Relaxed crystal structures

Nd2CuInS5 (Pnma), relaxed in r2SCAN:
{"group": "Pnma", "cell": {"a": 11.535, "b": 3.897, "c": 16.747}, "sites": [["Nd", "4c", 0.0232, 0.25, 0.1795], ["Nd", "4c", 0.3653, 0.25, 0.0955], ["Cu", "4c", 0.4175, 0.25, 0.4964], ["In", "4c", 0.3046, 0.25, 0.8625], ["S", "4c", 0.0114, 0.25, 0.6943], ["S", "4c", 0.0981, 0.25, 0.9231], ["S", "4c", 0.1111, 0.25, 0.4635], ["S", "4c", 0.2605, 0.25, 0.2716], ["S", "4c", 0.317, 0.25, 0.6127]]}

SrTmCuS3 (Cmcm), relaxed in r2SCAN:
{"group": "Cmcm", "cell": {"a": 3.9, "b": 12.985, "c": 10.055}, "sites": [["Sr", "4c", 0, 0.7482, 0.25], ["Tm", "4a", 0, 0, 0], ["Cu", "4c", 0, 0.472, 0.25], ["S", "4c", 0, 0.0747, 0.25], ["S", "8f", 0, 0.365, 0.0662]]}

CaLuCuS3 (Pnma), relaxed in r2SCAN:
{"group": "Pnma", "cell": {"a": 10.033, "b": 3.802, "c": 12.547}, "sites": [["Ca", "4c", 0.7792, 0.25, -0.0017], ["Lu", "4c", 0.0199, 0.25, 0.7415], ["Cu", "4c", 0.2317, 0.25, 0.2264], ["S", "4c", 0.048, 0.25, 0.1159], ["S", "4c", 0.4053, 0.25, 0.1071], ["S", "4c", 0.2655, 0.25, 0.8346]]}

LuCuHfS4 (P4122), relaxed in r2SCAN:
{"group": "P4_122", "cell": {"a": 7.457, "c": 10.519}, "sites": [["Lu", "4a", 0, 0.2544, 0], ["Hf", "4b", 0.5, 0.2514, 0], ["Cu", "4c", 0.2494, 0.2494, 0.375], ["S", "8d", -0.0114, 0.2598, 0.2532], ["S", "8d", 0.5005, 0.2606, 0.2425]]}

LuCuThS4 (P4122), relaxed in r2SCAN:
{"group": "P4_122", "cell": {"a": 7.777, "c": 11.001}, "sites": [["Lu", "4a", 0, 0.2315, 0], ["Th", "4b", 0.5, 0.2281, 0], ["Cu", "4c", 0.2542, 0.2542, 0.375], ["S", "8d", 0.0122, 0.2395, 0.2431], ["S", "8d", 0.5157, 0.2438, 0.2538]]}

Cu2Th3S7 (P63), relaxed in r2SCAN:
{"group": "P6_3", "cell": {"a": 9.994, "c": 5.827}, "sites": [["Th", "6c", 0.149, 0.3812, 0.25], ["Cu", "2a", 0, 0, 0.2748], ["Cu", "2b", "1/3", "2/3", 0.634], ["S", "6c", 0.2548, 0.1522, 0.2653], ["S", "6c", 0.4273, 0.514, 0.5032], ["S", "2b", "1/3", "2/3", 0.0253]]}

KY2CuS4 (Cmcm), relaxed in r2SCAN:
{"group": "Cmcm", "cell": {"a": 3.951, "b": 13.459, "c": 13.689}, "sites": [["K", "4c", 0, 0.1086, 0.25], ["Y", "8f", 0, 0.3654, 0.0627], ["Cu", "4c", 0, 0.8371, 0.25], ["S", "8f", 0, 0.2632, 0.6117], ["S", "4c", 0, 0.4302, 0.25], ["S", "4a", 0, 0, 0]]}

KLu2CuS4 (Cmcm), relaxed in r2SCAN:
{"group": "Cmcm", "cell": {"a": 3.88, "b": 13.218, "c": 13.511}, "sites": [["K", "4c", 0, 0.1102, 0.25], ["Lu", "8f", 0, 0.3659, 0.0633], ["Cu", "4c", 0, 0.8363, 0.25], ["S", "8f", 0, 0.2629, 0.609], ["S", "4c", 0, 0.4312, 0.25], ["S", "4a", 0, 0, 0]]}

KNd2CuS4 (Cmcm), relaxed in r2SCAN:
{"group": "Cmcm", "cell": {"a": 4.067, "b": 13.878, "c": 14.007}, "sites": [["K", "4c", 0, 0.1068, 0.25], ["Nd", "8f", 0, 0.3652, 0.0623], ["Cu", "4c", 0, 0.8371, 0.25], ["S", "8f", 0, 0.2633, 0.6159], ["S", "4c", 0, 0.4294, 0.25], ["S", "4a", 0, 0, 0]]}
